Relaxed surfaces of SnCdO4H2 (C2/m)

Miller indices refer to the conventional cell with roughly a = 9.4 Å, b = 3.3 Å, c = 5.8 Å, beta = 99.5°. A slab's termination, or an adsorbate's site, needn't be the most stable one. Unless it was free, the lattice is the bulk crystal's, which may come from another functional.

A (100) slab (3 Cd, 6 H, 12 O and 3 Sn atoms), relaxed in r2SCAN:
24
Lattice="3.2071 0 0 0 5.9269 0 0 0 28.0564" pbc="T T F"
H 0 4.264 7.187
O 0 4.179 8.145
O 1.604 0.91 8.297
Sn 0 0.057 9.283
Cd 1.604 2.969 9.321
O 1.604 5.047 10.294
O 0 1.802 10.442
H 0 1.74 11.451
H 1.604 5.006 11.897
O 1.604 4.954 12.906
O 0 1.671 13.014
Sn 1.604 0.795 14.028
Cd 0 3.759 14.028
O 0 5.846 15.043
O 1.604 2.563 15.15
H 1.604 2.511 16.159
H 0 5.777 16.605
O 0 5.715 17.614
O 1.604 2.47 17.763
Cd 1.604 4.548 18.735
Sn 0 1.533 18.773
O 1.604 0.68 19.759
O 0 3.338 19.912
H 0 3.253 20.869
